Relaxed structures from a DFT study of Nb on Ti's site at the I2 stacking fault on (0001) in Ti (P63/mmc)

They can include metastable forms and reference structures, such as a clean host or a free molecule. Learned potentials proposed many of the starting structures, and made any amorphous part.

A guest at one site (NbTi119), relaxed in r2SCAN:
120
Lattice="8.8077 -5.0851 0 0 10.1703 0 -1.468 -0.8475 23.2781" pbc="T T T"
Ti 5.871 -3.39 2.28
Ti 1.469 -0.848 2.272
Ti 4.404 -0.848 2.28
Ti 7.341 -0.847 2.281
Ti 0 1.696 2.272
Ti 2.936 1.695 2.28
Ti 5.871 1.695 2.281
Ti 1.467 4.238 2.28
Ti 4.404 4.237 2.281
Ti 7.339 4.237 2.272
Ti 0 6.78 2.28
Ti 2.937 6.781 2.281
Ti 4.405 -2.544 4.595
Ti 7.339 -2.543 4.593
Ti -0.001 0 4.594
Ti 2.935 0 4.593
Ti 5.871 0 4.592
Ti 1.467 2.542 4.593
Ti 4.402 2.541 4.595
Ti 7.339 2.542 4.593
Ti -0.001 5.086 4.595
Ti 2.935 5.085 4.592
Ti 5.871 5.085 4.593
Ti 1.467 7.627 4.593
Ti 5.875 -3.393 6.929
Ti 1.466 -0.848 6.911
Ti 4.403 -0.849 6.926
Ti 7.34 -0.847 6.926
Ti -0.001 1.693 6.911
Ti 2.93 1.692 6.929
Ti 5.869 1.695 6.926
Ti 1.466 4.238 6.926
Ti 4.402 4.236 6.926
Ti 7.34 4.238 6.911
Ti -0.001 6.784 6.929
Ti 2.936 6.78 6.926
Ti 4.407 -2.546 9.264
Ti 7.327 -2.521 9.262
Nb -0.001 -0.001 9.274
Ti 2.959 -0.002 9.262
Ti 5.87 -0.001 9.262
Ti 4.398 2.539 9.264
Ti 7.324 2.521 9.262
Ti 1.478 2.564 9.262
Ti -0.001 5.089 9.264
Ti 2.934 5.084 9.262
Ti 5.845 5.083 9.262
Ti 1.48 7.606 9.262
Ti 7.331 -4.231 11.621
Ti 2.929 -1.69 11.605
Ti 5.872 -1.698 11.613
Ti 7.345 0.849 11.613
Ti 1.48 0.854 11.621
Ti 4.402 0.851 11.613
Ti 0.001 3.381 11.605
Ti 2.938 3.387 11.613
Ti 5.881 3.395 11.605
Ti 1.465 5.934 11.613
Ti 4.408 5.936 11.613
Ti 0.001 8.464 11.621
Ti 1.469 -0.847 13.946
Ti 0.001 1.695 13.946
Ti 7.341 4.238 13.945
Ti 5.87 -3.388 13.954
Ti 4.403 -0.846 13.951
Ti 7.341 -0.849 13.951
Ti 2.94 1.697 13.954
Ti 5.874 1.697 13.951
Ti 1.469 4.236 13.951
Ti 4.407 4.239 13.951
Ti 0.001 6.778 13.954
Ti 2.935 6.782 13.951
Ti 7.341 -4.237 16.285
Ti 2.936 -1.695 16.28
Ti 5.872 -1.693 16.282
Ti 1.468 0.848 16.285
Ti 4.406 0.848 16.282
Ti 7.34 0.847 16.282
Ti 0.001 3.39 16.28
Ti 2.937 3.392 16.282
Ti 5.873 3.391 16.28
Ti 1.47 5.932 16.282
Ti 4.403 5.933 16.282
Ti 0.001 8.476 16.285
Ti 5.872 -3.39 18.596
Ti 1.468 -0.847 18.594
Ti 4.404 -0.847 18.595
Ti 7.34 -0.848 18.595
Ti 0 1.695 18.594
Ti 2.936 1.695 18.596
Ti 5.872 1.695 18.595
Ti 1.468 4.238 18.595
Ti 4.404 4.238 18.595
Ti 7.34 4.238 18.593
Ti 0 6.78 18.596
Ti 2.936 6.78 18.595
Ti 7.34 -4.237 20.918
Ti 2.936 -1.695 20.918
Ti 5.872 -1.695 20.918
Ti 1.468 0.848 20.919
Ti 4.404 0.848 20.918
Ti 7.34 0.847 20.918
Ti 0 3.39 20.918
Ti 2.936 3.39 20.918
Ti 5.872 3.39 20.916
Ti 1.468 5.933 20.918
Ti 4.404 5.933 20.918
Ti 0 8.475 20.918
Ti 5.871 -3.39 23.235
Ti 1.469 -0.847 23.234
Ti 4.404 -0.847 23.235
Ti 7.34 -0.848 23.235
Ti 0.001 1.695 23.234
Ti 2.937 1.695 23.235
Ti 5.872 1.695 23.234
Ti 1.468 4.238 23.235
Ti 4.403 4.238 23.234
Ti 7.34 4.238 23.235
Ti 0 6.779 23.235
Ti 2.935 6.781 23.235

A guest at one site (NbTi119), relaxed in r2SCAN:
120
Lattice="8.8077 -5.0851 0 0 10.1703 0 -1.468 -0.8475 23.2781" pbc="T T T"
Ti 5.871 -3.39 2.28
Ti 1.461 -0.851 2.273
Ti 4.41 -0.851 2.273
Ti 7.342 -0.849 2.281
Ti -0.006 1.691 2.273
Ti 2.936 1.695 2.263
Ti 5.877 1.691 2.273
Ti 1.468 4.245 2.273
Ti 4.403 4.244 2.273
Ti 7.337 4.236 2.281
Ti 0 6.78 2.28
Ti 2.936 6.783 2.281
Ti 4.403 -2.544 4.597
Ti 7.338 -2.542 4.596
Ti 0.001 0.001 4.593
Ti 2.935 -0.002 4.56
Ti 5.869 0 4.592
Ti 1.466 2.543 4.56
Ti 4.404 2.543 4.56
Ti 7.34 2.543 4.596
Ti -0.002 5.085 4.597
Ti 2.935 5.083 4.592
Ti 5.872 5.085 4.596
Ti 1.467 7.626 4.596
Ti 5.87 -3.391 6.924
Ti 1.481 -0.852 6.926
Ti 4.388 -0.851 6.926
Ti 7.327 -0.842 6.925
Ti 0.003 1.708 6.926
Nb 2.933 1.693 6.927
Ti 5.865 1.708 6.926
Ti 1.457 4.226 6.926
Ti 4.412 4.226 6.926
Ti 7.349 4.243 6.925
Ti -0.002 6.779 6.924
Ti 2.934 6.767 6.925
Ti 4.398 -2.542 9.263
Ti 7.341 -2.54 9.263
Ti 0.003 0.002 9.262
Ti 2.935 -0.012 9.296
Ti 5.866 0.002 9.262
Ti 1.457 2.548 9.296
Ti 4.413 2.548 9.296
Ti 7.335 2.545 9.263
Ti -0.002 5.08 9.263
Ti 2.935 5.079 9.262
Ti 5.872 5.08 9.263
Ti 1.471 7.628 9.263
Ti 7.345 -4.234 11.611
Ti 2.937 -1.701 11.62
Ti 5.867 -1.693 11.611
Ti 1.468 0.847 11.621
Ti 4.407 0.847 11.621
Ti 7.336 0.852 11.611
Ti -0.005 3.394 11.62
Ti 2.937 3.393 11.621
Ti 5.878 3.394 11.62
Ti 1.468 5.928 11.611
Ti 4.406 5.928 11.611
Ti 0.006 8.478 11.611
Ti 5.873 -3.389 13.949
Ti 0.001 6.781 13.949
Ti 1.469 -0.849 13.955
Ti 4.405 -0.849 13.955
Ti 7.337 -0.845 13.952
Ti -0.001 1.697 13.955
Ti 2.937 1.696 13.959
Ti 5.875 1.697 13.956
Ti 1.467 4.239 13.955
Ti 4.407 4.24 13.956
Ti 7.345 4.24 13.952
Ti 2.937 6.777 13.952
Ti 7.34 -4.237 16.282
Ti 2.937 -1.695 16.283
Ti 5.874 -1.695 16.282
Ti 1.468 0.848 16.282
Ti 4.405 0.848 16.283
Ti 7.342 0.848 16.282
Ti 0 3.391 16.283
Ti 2.937 3.391 16.283
Ti 5.873 3.391 16.283
Ti 1.469 5.934 16.282
Ti 4.405 5.934 16.282
Ti 0 8.475 16.282
Ti 5.872 -3.389 18.595
Ti 1.468 -0.848 18.594
Ti 4.405 -0.848 18.595
Ti 7.34 -0.847 18.595
Ti 0 1.695 18.594
Ti 2.936 1.695 18.594
Ti 5.873 1.696 18.595
Ti 1.468 4.238 18.595
Ti 4.405 4.238 18.595
Ti 7.34 4.238 18.595
Ti 0.001 6.78 18.595
Ti 2.936 6.78 18.595
Ti 7.339 -4.238 20.916
Ti 2.937 -1.695 20.916
Ti 5.873 -1.695 20.917
Ti 1.468 0.848 20.916
Ti 4.405 0.847 20.916
Ti 7.34 0.848 20.917
Ti 0 3.391 20.916
Ti 2.936 3.391 20.916
Ti 5.871 3.39 20.917
Ti 1.468 5.933 20.917
Ti 4.404 5.933 20.917
Ti 0 8.475 20.916
Ti 5.87 -3.389 23.233
Ti 1.468 -0.851 23.226
Ti 4.405 -0.848 23.231
Ti 7.338 -0.847 23.233
Ti -0.003 1.697 23.226
Ti 2.939 1.697 23.225
Ti 5.873 1.696 23.233
Ti 1.468 4.239 23.231
Ti 4.406 4.238 23.233
Ti 7.339 4.237 23.231
Ti 0 6.778 23.233
Ti 2.936 6.778 23.233

A guest at one site (NbTi119), relaxed in r2SCAN:
120
Lattice="8.8077 -5.0851 0 0 10.1703 0 -1.468 -0.8475 23.2781" pbc="T T T"
Ti 1.47 -0.849 2.248
Ti 0 1.698 2.248
Ti 7.337 4.236 2.248
Ti 5.873 -3.391 2.279
Ti 4.406 -0.849 2.281
Ti 7.339 -0.845 2.281
Ti 2.934 1.694 2.278
Ti 5.869 1.693 2.281
Ti 1.468 4.24 2.281
Ti 4.401 4.236 2.281
Ti 0 6.782 2.279
Ti 2.938 6.778 2.281
Ti 4.41 -2.547 4.594
Ti 7.345 -2.537 4.594
Nb 0 0 4.589
Ti 2.937 -0.009 4.594
Ti 5.871 0 4.595
Ti 1.461 2.548 4.594
Ti 4.396 2.538 4.594
Ti 7.331 2.544 4.595
Ti -0.001 5.093 4.594
Ti 2.935 5.085 4.595
Ti 5.869 5.077 4.595
Ti 1.475 7.629 4.594
Ti 5.872 -3.392 6.927
Ti 4.403 -0.85 6.925
Ti 7.339 -0.848 6.926
Ti 2.933 1.693 6.927
Ti 5.869 1.695 6.926
Ti 1.466 4.238 6.925
Ti 4.402 4.236 6.926
Ti -0.002 6.781 6.927
Ti 2.936 6.78 6.926
Ti 1.465 -0.848 6.951
Ti -0.002 1.693 6.951
Ti 7.339 4.237 6.952
Ti 4.4 -2.542 9.263
Ti 7.336 -2.543 9.269
Ti -0.002 -0.001 9.275
Ti 2.936 0.001 9.269
Ti 5.871 -0.001 9.265
Ti 1.469 2.543 9.269
Ti 4.405 2.543 9.263
Ti 7.339 2.54 9.269
Ti -0.001 5.081 9.263
Ti 2.935 5.085 9.265
Ti 5.869 5.086 9.269
Ti 1.466 7.625 9.269
Ti 7.338 -4.235 11.621
Ti 2.937 -1.694 11.614
Ti 5.871 -1.693 11.614
Ti 1.472 0.85 11.621
Ti 4.406 0.849 11.614
Ti 7.341 0.846 11.614
Ti 0.001 3.391 11.614
Ti 2.939 3.392 11.614
Ti 5.873 3.391 11.614
Ti 1.469 5.932 11.614
Ti 4.404 5.934 11.614
Ti 0.001 8.473 11.621
Ti 5.874 1.696 13.95
Ti 4.406 4.239 13.95
Ti 5.872 -3.388 13.951
Ti 1.47 -0.847 13.953
Ti 4.404 -0.846 13.95
Ti 7.341 -0.848 13.95
Ti 0.001 1.696 13.953
Ti 2.939 1.697 13.951
Ti 1.469 4.237 13.95
Ti 7.341 4.238 13.952
Ti 0.001 6.779 13.951
Ti 2.936 6.781 13.95
Ti 7.34 -4.237 16.281
Ti 2.937 -1.695 16.281
Ti 5.873 -1.694 16.281
Ti 1.469 0.848 16.282
Ti 4.405 0.848 16.281
Ti 7.341 0.848 16.281
Ti 0.001 3.391 16.281
Ti 2.937 3.391 16.281
Ti 5.872 3.39 16.28
Ti 1.469 5.933 16.281
Ti 4.404 5.933 16.281
Ti 0.001 8.476 16.281
Ti 5.871 -3.389 18.593
Ti 1.469 -0.847 18.593
Ti 4.404 -0.847 18.593
Ti 7.34 -0.848 18.593
Ti 0.001 1.696 18.593
Ti 2.937 1.696 18.594
Ti 5.872 1.695 18.593
Ti 1.468 4.238 18.593
Ti 4.404 4.238 18.593
Ti 7.34 4.238 18.594
Ti 0 6.779 18.593
Ti 2.935 6.781 18.593
Ti 7.34 -4.235 20.909
Ti 2.937 -1.696 20.916
Ti 5.872 -1.693 20.916
Ti 1.469 0.848 20.915
Ti 4.402 0.847 20.916
Ti 7.34 0.846 20.915
Ti 0 3.392 20.916
Ti 2.935 3.389 20.916
Ti 5.87 3.389 20.909
Ti 1.47 5.932 20.916
Ti 4.403 5.933 20.915
Ti 0.002 8.474 20.909
Ti 5.866 -3.387 23.229
Ti 7.34 -0.85 23.235
Ti 1.474 -0.844 23.229
Ti 4.404 -0.847 23.233
Ti 0.006 1.698 23.229
Ti 2.938 1.696 23.235
Ti 5.872 1.688 23.229
Ti 1.468 4.237 23.233
Ti 4.398 4.241 23.229
Ti 7.34 4.238 23.223
Ti 0 6.773 23.229
Ti 2.934 6.781 23.235

A guest at one site (NbTi119), relaxed in r2SCAN:
120
Lattice="8.8077 -5.0851 0 0 10.1703 0 -1.468 -0.8475 23.2781" pbc="T T T"
Ti 5.871 -3.39 2.28
Ti 1.472 -0.855 2.28
Ti 4.399 -0.855 2.28
Ti 7.334 -0.845 2.28
Ti -0.004 1.702 2.28
Nb 2.936 1.695 2.277
Ti 5.875 1.702 2.28
Ti 1.459 4.237 2.28
Ti 4.412 4.237 2.28
Ti 7.345 4.241 2.28
Ti 0 6.78 2.28
Ti 2.936 6.774 2.28
Ti 4.403 -2.546 4.594
Ti 7.336 -2.541 4.594
Ti 0 0 4.595
Ti 2.935 -0.003 4.621
Ti 5.871 0 4.595
Ti 1.465 2.544 4.621
Ti 4.406 2.544 4.621
Ti 7.342 2.544 4.594
Ti -0.003 5.086 4.594
Ti 2.935 5.084 4.595
Ti 5.874 5.086 4.594
Ti 1.467 7.624 4.594
Ti 5.871 -3.391 6.928
Ti 1.462 -0.851 6.93
Ti 4.408 -0.851 6.93
Ti 7.34 -0.849 6.926
Ti -0.006 1.691 6.93
Ti 2.934 1.694 6.935
Ti 5.875 1.691 6.93
Ti 1.467 4.243 6.93
Ti 4.402 4.243 6.93
Ti 7.337 4.236 6.926
Ti -0.001 6.78 6.928
Ti 2.935 6.781 6.926
Ti 4.402 -2.544 9.265
Ti 7.338 -2.543 9.265
Ti -0.001 -0.001 9.265
Ti 2.935 -0.003 9.272
Ti 5.871 -0.001 9.266
Ti 1.465 2.543 9.272
Ti 4.404 2.543 9.272
Ti 7.339 2.542 9.265
Ti -0.002 5.084 9.265
Ti 2.935 5.084 9.266
Ti 5.871 5.084 9.265
Ti 1.467 7.627 9.265
Ti 7.341 -4.236 11.613
Ti 2.937 -1.695 11.614
Ti 5.872 -1.694 11.612
Ti 1.469 0.848 11.613
Ti 4.405 0.848 11.614
Ti 7.341 0.849 11.613
Ti 0.001 3.391 11.614
Ti 2.937 3.39 11.614
Ti 5.873 3.391 11.613
Ti 1.469 5.933 11.612
Ti 4.405 5.933 11.613
Ti 0.002 8.476 11.613
Ti 5.873 -3.389 13.949
Ti 1.469 -0.847 13.949
Ti 7.34 -0.847 13.949
Ti 0.001 1.696 13.949
Ti 2.937 1.696 13.949
Ti 5.873 1.696 13.95
Ti 4.406 4.238 13.95
Ti 7.341 4.239 13.949
Ti 0.001 6.781 13.949
Ti 2.937 6.78 13.949
Ti 4.405 -0.847 13.95
Ti 1.469 4.239 13.95
Ti 7.34 -4.237 16.279
Ti 2.937 -1.695 16.279
Ti 5.873 -1.695 16.28
Ti 1.469 0.848 16.28
Ti 4.405 0.848 16.279
Ti 7.341 0.848 16.28
Ti 0.001 3.391 16.279
Ti 2.937 3.391 16.279
Ti 5.872 3.39 16.28
Ti 1.469 5.934 16.28
Ti 4.405 5.933 16.28
Ti 0 8.475 16.279
Ti 5.871 -3.389 18.593
Ti 1.468 -0.85 18.587
Ti 4.405 -0.848 18.592
Ti 7.339 -0.847 18.593
Ti -0.002 1.697 18.587
Ti 2.938 1.696 18.587
Ti 5.873 1.696 18.593
Ti 1.468 4.239 18.592
Ti 4.406 4.238 18.593
Ti 7.339 4.237 18.592
Ti 0 6.779 18.593
Ti 2.936 6.779 18.593
Ti 7.334 -4.241 20.912
Ti 2.942 -1.698 20.913
Ti 5.874 -1.696 20.918
Ti 1.468 0.848 20.906
Ti 4.409 0.844 20.912
Ti 7.34 0.848 20.916
Ti 0 3.396 20.913
Ti 2.936 3.396 20.912
Ti 5.87 3.389 20.918
Ti 1.468 5.935 20.918
Ti 4.404 5.933 20.916
Ti -0.005 8.472 20.912
Ti 5.869 -3.389 23.235
Ti 1.468 -0.85 23.208
Ti 4.403 -0.847 23.234
Ti 7.338 -0.846 23.235
Ti -0.002 1.697 23.208
Ti 2.938 1.696 23.208
Ti 5.875 1.696 23.235
Ti 1.468 4.236 23.234
Ti 4.406 4.24 23.235
Ti 7.341 4.238 23.234
Ti -0.001 6.777 23.235
Ti 2.937 6.777 23.235

A guest at one site (NbTi119), relaxed in r2SCAN:
120
Lattice="8.8077 -5.0851 0 0 10.1703 0 -1.468 -0.8475 23.2781" pbc="T T T"
Ti 5.872 -3.391 2.281
Ti 1.47 -0.849 2.307
Ti 4.406 -0.848 2.279
Ti 7.339 -0.846 2.279
Ti 0 1.697 2.307
Ti 2.934 1.694 2.281
Ti 5.869 1.693 2.28
Ti 1.468 4.24 2.279
Ti 4.401 4.237 2.28
Ti 7.338 4.236 2.307
Ti -0.001 6.781 2.281
Ti 2.937 6.778 2.279
Ti 4.401 -2.542 4.594
Ti 7.333 -2.54 4.6
Ti -0.001 -0.001 4.607
Ti 2.94 0.003 4.6
Ti 5.871 -0.001 4.596
Ti 1.472 2.545 4.6
Ti 4.404 2.543 4.594
Ti 7.339 2.536 4.6
Ti -0.001 5.082 4.594
Ti 2.935 5.085 4.596
Ti 5.866 5.087 4.6
Ti 1.467 7.621 4.6
Ti 5.87 -3.39 6.928
Ti 1.469 -0.85 6.933
Ti 4.404 -0.849 6.927
Ti 7.339 -0.847 6.927
Ti -0.001 1.697 6.933
Ti 2.935 1.695 6.928
Ti 5.869 1.694 6.927
Ti 1.466 4.238 6.927
Ti 4.402 4.236 6.927
Ti 7.336 4.236 6.934
Ti -0.001 6.779 6.928
Ti 2.936 6.779 6.927
Ti 4.402 -2.543 9.264
Ti 7.338 -2.543 9.265
Ti -0.001 -0.001 9.264
Ti 2.934 -0.001 9.265
Ti 5.871 -0.001 9.264
Ti 1.467 2.542 9.265
Ti 4.404 2.542 9.264
Ti 7.339 2.542 9.265
Ti -0.001 5.084 9.264
Ti 2.935 5.084 9.264
Ti 5.871 5.084 9.265
Ti 1.467 7.627 9.265
Ti 7.341 -4.237 11.611
Ti 2.937 -1.694 11.612
Ti 5.873 -1.694 11.612
Ti 1.47 0.848 11.612
Ti 4.405 0.848 11.612
Ti 7.341 0.848 11.612
Ti 0.001 3.391 11.612
Ti 2.937 3.391 11.612
Ti 5.873 3.391 11.61
Ti 1.47 5.933 11.612
Ti 4.405 5.934 11.612
Ti 0.001 8.476 11.611
Ti 5.873 -3.389 13.948
Ti 1.47 -0.847 13.948
Ti 4.405 -0.847 13.948
Ti 7.341 -0.847 13.948
Ti 0.002 1.696 13.948
Ti 2.938 1.696 13.948
Ti 5.874 1.696 13.948
Ti 1.469 4.238 13.948
Ti 4.405 4.239 13.948
Ti 7.341 4.239 13.949
Ti 0.001 6.781 13.948
Ti 2.937 6.781 13.948
Ti 7.341 -4.234 16.273
Ti 2.938 -1.695 16.279
Ti 5.873 -1.693 16.279
Ti 1.47 0.849 16.278
Ti 4.403 0.848 16.279
Ti 7.341 0.847 16.278
Ti 0.001 3.392 16.279
Ti 2.936 3.39 16.279
Ti 5.87 3.389 16.272
Ti 1.47 5.933 16.279
Ti 4.404 5.934 16.278
Ti 0.003 8.474 16.273
Ti 5.866 -3.387 18.589
Ti 1.474 -0.844 18.589
Ti 4.404 -0.847 18.593
Ti 7.34 -0.85 18.595
Ti 0.006 1.698 18.589
Ti 2.938 1.696 18.595
Ti 5.872 1.689 18.589
Ti 1.468 4.238 18.593
Ti 4.399 4.241 18.589
Ti 7.34 4.238 18.582
Ti 0 6.774 18.589
Ti 2.934 6.782 18.595
Ti 7.34 -4.236 20.889
Ti 2.938 -1.696 20.918
Ti 5.872 -1.693 20.918
Ti 1.467 0.847 20.916
Ti 4.402 0.846 20.918
Ti 7.339 0.848 20.916
Ti 0 3.393 20.918
Ti 2.934 3.389 20.918
Ti 5.871 3.389 20.89
Ti 1.47 5.931 20.918
Ti 4.404 5.932 20.916
Ti 0.002 8.474 20.889
Ti 5.877 -3.384 23.235
Ti 1.471 -0.856 23.235
Ti 4.404 -0.847 23.234
Ti 7.34 -0.841 23.235
Ti -0.005 1.702 23.235
Ti 2.93 1.691 23.235
Ti 5.863 1.696 23.235
Ti 1.468 4.238 23.234
Ti 4.4 4.23 23.235
Nb 7.34 4.238 23.236
Ti 0.008 6.782 23.235
Ti 2.942 6.777 23.235
